Relaxed structures from a DFT study of the etch step (*N)2(*NH)SiF + HCl(g) → (*N)2SiClF···*NH2 (HCl adding across the Si-N back bond (to *NH)) on β-Si3N4(0001) with 6.0 OH and 6.0 NH per nm²

They can include metastable forms, forms that only their symmetry keeps from distorting, and reference structures, such as a clean host or a free molecule. Many lattices were held, and may come from another functional. Learned potentials proposed many of the starting structures, and made any amorphous part.

A slab (1 Cl, 1 F, 36 H, 60 N, 8 O and 45 Si atoms), relaxed in r2SCAN+rVV10 with the first 60 atoms held:
151
Lattice="13.1581 0 0 -6.5791 11.3953 0 0 0 25" pbc="T T F"
H 10.907 0.976 6
H 6.859 1.361 6
H 1.971 1.461 6
H 4.328 4.775 6
H 0.28 5.159 6
H 8.55 5.26 6
H -2.251 8.573 6
H 6.859 8.958 6
H 1.971 9.058 6
H 4.546 1.866 6.36
H -0.657 2.727 6.36
H 9.269 3.005 6.359
H -2.033 5.664 6.36
H 5.922 6.525 6.36
H 2.689 6.803 6.359
H 4.546 9.463 6.36
H -0.657 10.323 6.36
H -3.89 10.602 6.359
N 8.772 0 7.197
Si 10.487 0.212 7.197
Si 7.731 1.379 7.197
Si 1.52 2.207 7.197
N -0.203 2.392 7.197
N 4.609 2.426 7.197
N 8.752 2.779 7.197
N 2.193 3.798 7.197
Si 3.908 4.011 7.197
Si 1.152 5.177 7.197
Si 8.099 6.006 7.197
N -1.97 6.225 7.197
N 6.376 6.191 7.197
N 2.173 6.577 7.197
N -4.386 7.597 7.197
Si -2.672 7.809 7.197
Si 7.731 8.975 7.197
Si 1.52 9.804 7.197
N -0.203 9.989 7.197
N 4.609 10.023 7.197
N -4.406 10.375 7.197
N 4.386 0 8.649
N 10.985 1.02 8.649
N 1.97 1.372 8.649
N 6.783 1.406 8.649
Si 5.059 1.591 8.649
Si -1.152 2.42 8.649
Si 9.251 3.586 8.649
N -2.193 3.799 8.649
N 4.406 4.818 8.649
N 0.203 5.205 8.649
N 8.549 5.171 8.649
Si -1.52 5.389 8.649
Si 5.427 6.218 8.649
Si 2.672 7.384 8.649
N 4.386 7.597 8.649
N -2.173 8.617 8.649
N 1.97 8.969 8.649
N 6.782 9.003 8.649
Si 5.059 9.188 8.649
Si -1.152 10.017 8.649
Si -3.908 11.183 8.649
N 8.769 0 10.108
Si 10.486 0.193 10.093
Si 7.74 1.39 10.097
Si 1.519 2.217 10.083
N -0.214 2.398 10.117
N 4.608 2.415 10.094
N 8.772 2.79 10.102
N 2.195 3.805 10.114
Si 3.917 4.005 10.093
Si 1.163 5.195 10.094
Si 8.086 6.007 10.097
N -1.964 6.203 10.101
N 6.36 6.193 10.097
N 2.183 6.593 10.105
N -4.383 7.591 10.105
Si -2.668 7.796 10.099
Si 7.734 8.974 10.102
Si 1.499 9.806 10.098
N -0.225 9.999 10.099
N 4.615 10.01 10.101
N -4.402 10.385 10.099
N 10.967 1.009 11.544
N 1.983 1.385 11.524
N 6.787 1.432 11.538
Si -1.199 2.39 11.54
N 4.411 4.818 11.535
N 0.215 5.196 11.546
N 8.527 5.17 11.546
N -2.168 8.596 11.543
N 1.93 8.972 11.546
N 6.793 8.975 11.54
Si 5.072 1.587 11.553
Si 9.235 3.6 11.575
Si -1.508 5.394 11.571
Si 5.419 6.228 11.562
Si 2.666 7.419 11.569
Si 5.082 9.202 11.58
Si -1.171 10.002 11.566
Si -3.915 11.172 11.57
N 4.381 0.003 11.661
N -2.181 3.791 11.699
N 4.382 7.609 11.666
N 4.555 2.476 12.933
N 4.573 10.101 12.937
N -4.471 10.343 12.944
Si 10.422 0.232 13.021
Si 7.707 1.36 13.008
Si 1.686 2.235 12.961
N 8.732 2.738 12.976
Si 3.907 4.056 13
Si 1.142 5.187 13.009
Si 8.117 6.022 13.012
N 6.408 6.212 12.975
N -2.009 6.254 12.968
N 2.155 6.554 12.974
Si -2.701 7.838 13.02
Si 7.706 8.954 13.03
Si 1.526 9.808 13.018
N -0.18 10.001 12.967
N 8.729 -0.001 13.089
N -0.117 2.298 13.057
N 2.194 3.832 13.112
N 8.769 7.595 13.103
H -0.377 1.451 13.61
H 9.496 2.628 13.648
H -2.489 5.639 13.629
H 6.117 6.94 13.634
H 4.307 1.867 13.707
H -0.396 3.063 13.693
H 2.903 6.5 13.666
H -0.506 10.68 13.655
H 4.583 9.561 13.798
H -4.011 10.596 13.813
O 10.819 1.215 14.247
F 2.219 1.418 14.204
H 8.466 4.242 14.242
H 5.249 5.243 14.242
O 6.75 1.306 14.333
O 4.342 4.895 14.323
O 0.148 5.045 14.294
O 8.653 5.193 14.313
H -0.591 5.677 14.257
O -2.237 8.661 14.341
O 6.721 8.844 14.308
H -1.316 8.958 14.287
H 1.791 8.084 14.35
O 2.023 9.022 14.351
H 6.19 2.08 14.458
H 6.569 9.692 14.822
H 11.47 0.833 14.93
Cl 13.024 0.093 15.636

A slab (1 Cl, 1 F, 36 H, 60 N, 8 O and 45 Si atoms), relaxed in r2SCAN+rVV10 with the first 60 atoms held:
151
Lattice="13.1581 0 0 -6.5791 11.3953 0 0 0 25" pbc="T T F"
H 10.907 0.976 6
H 6.859 1.361 6
H 1.971 1.461 6
H 4.328 4.775 6
H 0.28 5.159 6
H 8.55 5.26 6
H -2.251 8.573 6
H 6.859 8.958 6
H 1.971 9.058 6
H 4.546 1.866 6.36
H -0.657 2.727 6.36
H 9.269 3.005 6.359
H -2.033 5.664 6.36
H 5.922 6.525 6.36
H 2.689 6.803 6.359
H 4.546 9.463 6.36
H -0.657 10.323 6.36
H -3.89 10.602 6.359
N 8.772 0 7.197
Si 10.487 0.212 7.197
Si 7.731 1.379 7.197
Si 1.52 2.207 7.197
N -0.203 2.392 7.197
N 4.609 2.426 7.197
N 8.752 2.779 7.197
N 2.193 3.798 7.197
Si 3.908 4.011 7.197
Si 1.152 5.177 7.197
Si 8.099 6.006 7.197
N -1.97 6.225 7.197
N 6.376 6.191 7.197
N 2.173 6.577 7.197
N -4.386 7.597 7.197
Si -2.672 7.809 7.197
Si 7.731 8.975 7.197
Si 1.52 9.804 7.197
N -0.203 9.989 7.197
N 4.609 10.023 7.197
N -4.406 10.375 7.197
N 4.386 0 8.649
N 10.985 1.02 8.649
N 1.97 1.372 8.649
N 6.783 1.406 8.649
Si 5.059 1.591 8.649
Si -1.152 2.42 8.649
Si 9.251 3.586 8.649
N -2.193 3.799 8.649
N 4.406 4.818 8.649
N 0.203 5.205 8.649
N 8.549 5.171 8.649
Si -1.52 5.389 8.649
Si 5.427 6.218 8.649
Si 2.672 7.384 8.649
N 4.386 7.597 8.649
N -2.173 8.617 8.649
N 1.97 8.969 8.649
N 6.782 9.003 8.649
Si 5.059 9.188 8.649
Si -1.152 10.017 8.649
Si -3.908 11.183 8.649
N 8.769 0 10.108
Si 10.485 0.193 10.093
Si 7.74 1.39 10.097
Si 1.52 2.217 10.083
N -0.214 2.397 10.117
N 4.607 2.414 10.094
N 8.772 2.79 10.102
N 2.194 3.805 10.112
Si 3.917 4.005 10.094
Si 1.163 5.195 10.094
Si 8.086 6.007 10.097
N -1.963 6.203 10.101
N 6.36 6.193 10.097
N 2.182 6.593 10.105
N -4.383 7.591 10.106
Si -2.668 7.796 10.099
Si 7.734 8.974 10.102
Si 1.499 9.806 10.099
N -0.225 9.999 10.099
N 4.615 10.01 10.101
N -4.402 10.385 10.099
N 10.966 1.01 11.543
N 1.983 1.385 11.524
N 6.787 1.433 11.538
Si -1.2 2.391 11.539
N 4.412 4.816 11.536
N 0.215 5.195 11.547
N 8.528 5.17 11.545
N -2.169 8.596 11.543
N 1.931 8.973 11.546
N 6.793 8.975 11.539
Si 5.072 1.587 11.553
Si 9.236 3.6 11.575
Si -1.507 5.395 11.571
Si 5.419 6.227 11.562
Si 2.666 7.419 11.569
Si 5.082 9.202 11.58
Si -1.171 10.002 11.567
Si -3.915 11.172 11.57
N 4.381 0.003 11.661
N -2.181 3.792 11.699
N 4.382 7.608 11.665
N 4.556 2.475 12.936
N 4.574 10.102 12.936
N -4.472 10.343 12.944
Si 10.422 0.232 13.021
Si 7.707 1.36 13.007
Si 1.684 2.235 12.961
N 8.733 2.737 12.974
Si 3.906 4.056 13.001
Si 1.142 5.186 13.009
Si 8.118 6.021 13.012
N 6.408 6.21 12.975
N -2.007 6.255 12.968
N 2.154 6.554 12.973
Si -2.701 7.839 13.02
Si 7.706 8.953 13.03
Si 1.526 9.808 13.018
N -0.18 10.001 12.967
N 8.729 -0.001 13.09
N -0.119 2.297 13.056
N 2.194 3.831 13.113
N 8.769 7.595 13.101
H -0.38 1.447 13.603
H -2.485 5.64 13.631
H 6.117 6.936 13.636
H 4.289 1.864 13.702
H 9.494 2.632 13.65
H -0.401 3.056 13.696
H 2.9 6.504 13.668
H -0.503 10.682 13.654
H 4.598 9.567 13.8
H -4.01 10.593 13.812
O 10.823 1.213 14.247
F 2.216 1.417 14.204
H 5.247 5.241 14.249
O 6.747 1.31 14.329
H 8.459 4.247 14.256
O 4.339 4.896 14.324
O 0.15 5.045 14.297
O 8.655 5.196 14.314
H -0.587 5.679 14.265
O -2.24 8.663 14.341
O 6.72 8.844 14.307
H -1.318 8.96 14.291
H 6.154 2.065 14.416
H 1.788 8.087 14.359
O 2.023 9.024 14.352
H 6.573 9.689 14.827
H 11.472 0.826 14.932
Cl 13.024 0.085 15.644

A slab (1 Cl, 1 F, 36 H, 60 N, 8 O and 45 Si atoms), relaxed in r2SCAN+rVV10 with the first 60 atoms held:
151
Lattice="13.1581 0 0 -6.5791 11.3953 0 0 0 25" pbc="T T F"
H 10.907 0.976 6
H 6.859 1.361 6
H 1.971 1.461 6
H 4.328 4.775 6
H 0.28 5.159 6
H 8.55 5.26 6
H -2.251 8.573 6
H 6.859 8.958 6
H 1.971 9.058 6
H 4.546 1.866 6.36
H -0.657 2.727 6.36
H 9.269 3.005 6.359
H -2.033 5.664 6.36
H 5.922 6.525 6.36
H 2.689 6.803 6.359
H 4.546 9.463 6.36
H -0.657 10.323 6.36
H -3.89 10.602 6.359
N 8.772 0 7.197
Si 10.487 0.212 7.197
Si 7.731 1.379 7.197
Si 1.52 2.207 7.197
N -0.203 2.392 7.197
N 4.609 2.426 7.197
N 8.752 2.779 7.197
N 2.193 3.798 7.197
Si 3.908 4.011 7.197
Si 1.152 5.177 7.197
Si 8.099 6.006 7.197
N -1.97 6.225 7.197
N 6.376 6.191 7.197
N 2.173 6.577 7.197
N -4.386 7.597 7.197
Si -2.672 7.809 7.197
Si 7.731 8.975 7.197
Si 1.52 9.804 7.197
N -0.203 9.989 7.197
N 4.609 10.023 7.197
N -4.406 10.375 7.197
N 4.386 0 8.649
N 10.985 1.02 8.649
N 1.97 1.372 8.649
N 6.783 1.406 8.649
Si 5.059 1.591 8.649
Si -1.152 2.42 8.649
Si 9.251 3.586 8.649
N -2.193 3.799 8.649
N 4.406 4.818 8.649
N 0.203 5.205 8.649
N 8.549 5.171 8.649
Si -1.52 5.389 8.649
Si 5.427 6.218 8.649
Si 2.672 7.384 8.649
N 4.386 7.597 8.649
N -2.173 8.617 8.649
N 1.97 8.969 8.649
N 6.782 9.003 8.649
Si 5.059 9.188 8.649
Si -1.152 10.017 8.649
Si -3.908 11.183 8.649
Si 10.488 0.198 10.097
Si 7.741 1.39 10.095
Si 1.509 2.216 10.087
N -0.219 2.389 10.103
N 4.612 2.412 10.097
N 8.767 2.789 10.098
N 2.192 3.804 10.118
Si 3.914 4.001 10.096
Si 1.16 5.195 10.099
Si 8.086 6.007 10.097
N -1.965 6.203 10.101
N 6.359 6.196 10.099
N 2.189 6.591 10.101
N -4.384 7.595 10.115
Si -2.664 7.793 10.099
Si 7.739 8.983 10.097
Si 1.501 9.806 10.096
N -0.224 9.996 10.101
N 4.616 10.008 10.102
N -4.399 10.391 10.1
N 2.19 11.393 10.11
N 10.977 0.999 11.547
N 1.98 1.394 11.535
N 6.795 1.429 11.542
N 4.416 4.802 11.545
N 8.525 5.17 11.545
N -2.164 8.591 11.548
N 1.939 8.971 11.545
N 6.798 9.006 11.545
Si 5.077 1.586 11.556
Si -1.163 2.391 11.57
Si 9.248 3.601 11.563
N 0.22 5.228 11.55
Si -1.502 5.381 11.567
Si 5.417 6.213 11.562
Si 2.667 7.406 11.564
Si 5.084 9.195 11.572
Si -1.17 10.001 11.566
Si -3.918 11.195 11.566
N 4.383 0.001 11.666
N -2.187 3.79 11.669
N 4.387 7.606 11.67
N -4.445 10.342 12.949
Si 10.458 0.229 13.015
Si 7.727 1.357 13.005
Si 1.542 2.251 12.953
N -0.142 2.376 12.955
N 4.571 2.458 12.957
N 8.749 2.734 12.967
Si 3.898 4.035 13.011
Si 1.143 5.167 13.02
Si 8.119 6.013 13.012
N -2.014 6.242 12.967
N 6.412 6.211 12.97
N 2.178 6.535 12.969
Si -2.691 7.823 13.019
Si 7.732 8.953 13.012
Si 1.531 9.813 13.009
N -0.172 10.01 12.97
N 4.586 10.066 12.979
N 2.199 3.812 13.141
N 8.772 7.592 13.128
N 2.179 11.392 13.105
H 9.511 2.652 13.641
H -2.476 5.622 13.635
H 2.944 6.45 13.638
H 6.117 6.936 13.628
H -0.481 10.716 13.639
H 4.191 1.83 13.661
H -0.534 2.918 13.722
H 4.16 9.44 13.662
H -3.819 10.441 13.743
F 2.078 1.419 14.236
H 8.446 4.235 14.246
H 5.268 5.218 14.235
O 10.815 1.139 14.321
O 6.756 1.314 14.32
H 6.077 2.006 14.293
O 4.355 4.89 14.322
O 0.179 5.125 14.332
O 8.641 5.185 14.318
H -0.557 5.757 14.264
H 1.867 8.048 14.263
O -2.226 8.669 14.331
O 6.771 8.858 14.33
H -1.308 8.977 14.258
O 2.064 8.997 14.32
H 6.135 9.582 14.402
H 11.652 0.997 14.787
H 0.986 0.67 15.511
Cl 0.03 0.302 16.296

A slab (1 Cl, 1 F, 36 H, 60 N, 8 O and 45 Si atoms), relaxed in r2SCAN+rVV10 with the first 60 atoms held:
151
Lattice="13.1581 0 0 -6.5791 11.3953 0 0 0 25" pbc="T T F"
H 10.907 0.976 6
H 6.859 1.361 6
H 1.971 1.461 6
H 4.328 4.775 6
H 0.28 5.159 6
H 8.55 5.26 6
H -2.251 8.573 6
H 6.859 8.958 6
H 1.971 9.058 6
H 4.546 1.866 6.36
H -0.657 2.727 6.36
H 9.269 3.005 6.359
H -2.033 5.664 6.36
H 5.922 6.525 6.36
H 2.689 6.803 6.359
H 4.546 9.463 6.36
H -0.657 10.323 6.36
H -3.89 10.602 6.359
N 8.772 0 7.197
Si 10.487 0.212 7.197
Si 7.731 1.379 7.197
Si 1.52 2.207 7.197
N -0.203 2.392 7.197
N 4.609 2.426 7.197
N 8.752 2.779 7.197
N 2.193 3.798 7.197
Si 3.908 4.011 7.197
Si 1.152 5.177 7.197
Si 8.099 6.006 7.197
N -1.97 6.225 7.197
N 6.376 6.191 7.197
N 2.173 6.577 7.197
N -4.386 7.597 7.197
Si -2.672 7.809 7.197
Si 7.731 8.975 7.197
Si 1.52 9.804 7.197
N -0.203 9.989 7.197
N 4.609 10.023 7.197
N -4.406 10.375 7.197
N 4.386 0 8.649
N 10.985 1.02 8.649
N 1.97 1.372 8.649
N 6.783 1.406 8.649
Si 5.059 1.591 8.649
Si -1.152 2.42 8.649
Si 9.251 3.586 8.649
N -2.193 3.799 8.649
N 4.406 4.818 8.649
N 0.203 5.205 8.649
N 8.549 5.171 8.649
Si -1.52 5.389 8.649
Si 5.427 6.218 8.649
Si 2.672 7.384 8.649
N 4.386 7.597 8.649
N -2.173 8.617 8.649
N 1.97 8.969 8.649
N 6.782 9.003 8.649
Si 5.059 9.188 8.649
Si -1.152 10.017 8.649
Si -3.908 11.183 8.649
Si 10.498 0.188 10.093
Si 7.751 1.374 10.086
Si 1.512 2.191 10.137
N -0.217 2.408 10.085
N 4.625 2.421 10.095
N 8.769 2.781 10.093
N 2.193 3.785 10.127
Si 3.909 4.002 10.095
Si 1.163 5.174 10.095
Si 8.079 6.012 10.095
N -1.953 6.217 10.098
N 6.354 6.194 10.1
N 2.177 6.584 10.097
N -4.382 7.596 10.115
Si -2.664 7.804 10.102
Si 7.744 8.989 10.098
Si 1.499 9.797 10.099
N -0.223 9.997 10.102
N 4.624 10.004 10.105
N -4.391 10.393 10.106
N 2.205 11.382 10.112
N 6.823 1.391 11.532
Si -1.208 2.435 11.478
N 4.368 4.831 11.534
N 8.507 5.169 11.542
N 1.933 8.955 11.548
N 6.799 8.986 11.541
N 11.007 0.997 11.553
N 1.891 1.362 11.611
Si 5.111 1.611 11.554
Si 9.223 3.607 11.553
N 10.945 3.815 11.636
N 0.222 5.171 11.552
Si -1.498 5.399 11.558
Si 5.405 6.208 11.562
Si 2.659 7.387 11.565
N -2.164 8.602 11.551
Si 5.09 9.177 11.567
Si -1.176 10.022 11.569
Si -3.92 11.206 11.589
N 4.388 0.032 11.661
N 4.377 7.602 11.671
N -0.205 2.468 12.94
N 4.763 2.566 12.934
N -4.439 10.306 12.942
Si 10.464 0.201 13.006
Si 7.742 1.34 12.999
N 8.761 2.719 12.953
Si 3.9 4.032 13.008
Si 1.174 5.105 13.016
Si 8.106 6.005 13.013
N -2.009 6.247 12.962
N 6.402 6.203 12.968
N 2.174 6.494 12.964
Si -2.694 7.832 13.022
Si 7.733 8.936 13.013
Si 1.526 9.797 13.009
N -0.172 10.016 12.971
N 4.592 10.046 12.977
N 8.772 7.574 13.13
N 2.197 11.373 13.111
Si 1.626 2.081 13.23
N 2.198 3.726 13.197
H -0.685 1.792 13.548
H -0.388 3.328 13.485
H 9.507 2.682 13.647
H -2.485 5.628 13.622
H 2.94 6.424 13.637
H 6.102 6.919 13.632
H 4.143 9.416 13.643
H 4.418 1.937 13.654
H -0.485 10.707 13.654
H -3.93 10.519 13.793
F 2.873 1.253 13.928
H -0.574 5.702 14.197
O 10.913 1.129 14.283
O 6.812 1.29 14.342
H 8.408 4.231 14.27
O 4.306 4.926 14.317
O 0.143 5.046 14.284
H 5.23 5.222 14.267
O 8.636 5.173 14.315
H 1.854 8.033 14.281
O -2.229 8.652 14.346
O 6.763 8.853 14.326
H -1.314 8.966 14.287
O 2.066 8.98 14.316
H 6.184 2.024 14.382
H 6.117 9.573 14.354
H 11.597 0.877 14.925
Cl 0.708 1.427 15.264

A slab (1 Cl, 1 F, 36 H, 60 N, 8 O and 45 Si atoms), relaxed in r2SCAN+rVV10 with the first 60 atoms held:
151
Lattice="13.1581 0 0 -6.5791 11.3953 0 0 0 25" pbc="T T F"
H 10.907 0.976 6
H 6.859 1.361 6
H 1.971 1.461 6
H 4.328 4.775 6
H 0.28 5.159 6
H 8.55 5.26 6
H -2.251 8.573 6
H 6.859 8.958 6
H 1.971 9.058 6
H 4.546 1.866 6.36
H -0.657 2.727 6.36
H 9.268 3.005 6.359
H -2.033 5.664 6.36
H 5.922 6.525 6.36
H 2.69 6.803 6.359
H 4.546 9.463 6.36
H -0.657 10.323 6.36
H -3.89 10.602 6.359
N 8.772 0 7.197
Si 10.487 0.212 7.197
Si 7.731 1.378 7.197
Si 1.52 2.207 7.197
N -0.203 2.392 7.197
N 4.609 2.426 7.197
N 8.752 2.779 7.197
N 2.193 3.798 7.197
Si 3.908 4.011 7.197
Si 1.152 5.177 7.197
Si 8.099 6.006 7.197
N -1.97 6.225 7.197
N 6.376 6.19 7.197
N 2.173 6.577 7.197
N -4.386 7.597 7.197
Si -2.672 7.809 7.197
Si 7.731 8.975 7.197
Si 1.52 9.804 7.197
N -0.203 9.989 7.197
N 4.609 10.023 7.197
N -4.406 10.375 7.197
N 4.386 0 8.649
N 10.985 1.02 8.649
N 1.97 1.372 8.649
N 6.782 1.406 8.649
Si 5.059 1.591 8.649
Si -1.152 2.42 8.649
Si 9.251 3.586 8.649
N -2.193 3.798 8.649
N 4.406 4.818 8.649
N 0.203 5.205 8.649
N 8.549 5.171 8.649
Si -1.52 5.39 8.649
Si 5.427 6.218 8.649
Si 2.672 7.384 8.649
N 4.386 7.597 8.649
N -2.173 8.617 8.649
N 1.97 8.969 8.649
N 6.782 9.003 8.649
Si 5.059 9.188 8.649
Si -1.152 10.017 8.649
Si -3.908 11.183 8.649
Si 10.495 0.188 10.091
Si 7.748 1.375 10.087
Si 1.514 2.19 10.142
N -0.218 2.404 10.087
N 4.625 2.42 10.095
N 8.77 2.78 10.093
N 2.194 3.785 10.122
Si 3.909 4 10.095
Si 1.163 5.172 10.095
Si 8.081 6.013 10.095
N -1.955 6.214 10.099
N 6.357 6.195 10.097
N 2.177 6.583 10.096
N -4.382 7.597 10.115
Si -2.664 7.803 10.102
Si 7.745 8.992 10.098
Si 1.496 9.797 10.099
N -0.225 9.997 10.103
N 4.621 10.005 10.104
N -4.394 10.397 10.109
N 2.203 11.382 10.116
N 6.821 1.391 11.533
Si -1.2 2.428 11.487
N 4.377 4.83 11.53
N 8.511 5.167 11.541
N 1.931 8.955 11.549
N 6.795 8.986 11.539
N 11.003 0.994 11.554
N 1.893 1.374 11.619
Si 5.106 1.609 11.555
Si 9.228 3.605 11.552
N 10.951 3.809 11.641
N 0.224 5.172 11.552
Si -1.496 5.395 11.56
Si 5.409 6.208 11.558
Si 2.659 7.386 11.563
N -2.165 8.6 11.552
Si 5.087 9.173 11.562
Si -1.182 10.022 11.568
Si -3.928 11.215 11.594
N 4.384 0.03 11.662
N 4.376 7.599 11.666
N 4.756 2.56 12.94
N 8.764 2.714 12.95
N -4.445 10.3 12.94
Si 10.453 0.191 12.991
Si 7.738 1.34 13
N -0.204 2.44 12.953
Si 3.908 4.037 13.004
Si 1.177 5.11 13.016
Si 8.107 6.001 13.012
N -2.009 6.245 12.962
N 6.405 6.204 12.963
N 2.175 6.502 12.966
Si -2.695 7.83 13.023
Si 7.73 8.93 13.011
Si 1.516 9.791 13.01
N -0.179 10.015 12.972
N 4.575 10.032 12.975
N 8.771 7.571 13.135
N 2.19 11.367 13.124
N 2.212 3.742 13.182
Si 1.633 2.105 13.26
H -0.393 3.294 13.504
H -0.676 1.757 13.573
H 4.383 1.932 13.648
H 9.511 2.677 13.641
H -2.481 5.626 13.623
H 2.948 6.418 13.63
H 6.108 6.923 13.626
H 4.091 9.398 13.614
H -0.49 10.71 13.652
H -3.932 10.508 13.79
F 2.865 1.209 13.909
O 10.968 1.135 14.239
H -0.571 5.71 14.188
O 6.808 1.3 14.341
H 6.155 2.015 14.347
H 8.405 4.222 14.257
O 4.318 4.933 14.311
O 0.147 5.056 14.282
H 5.242 5.228 14.258
O 8.631 5.163 14.313
H 1.862 8.023 14.264
O -2.229 8.648 14.348
O 6.745 8.853 14.315
H -1.316 8.967 14.284
O 2.058 8.973 14.317
H 6.055 9.533 14.279
H 11.238 0.761 15.084
Cl 0.82 1.753 15.345
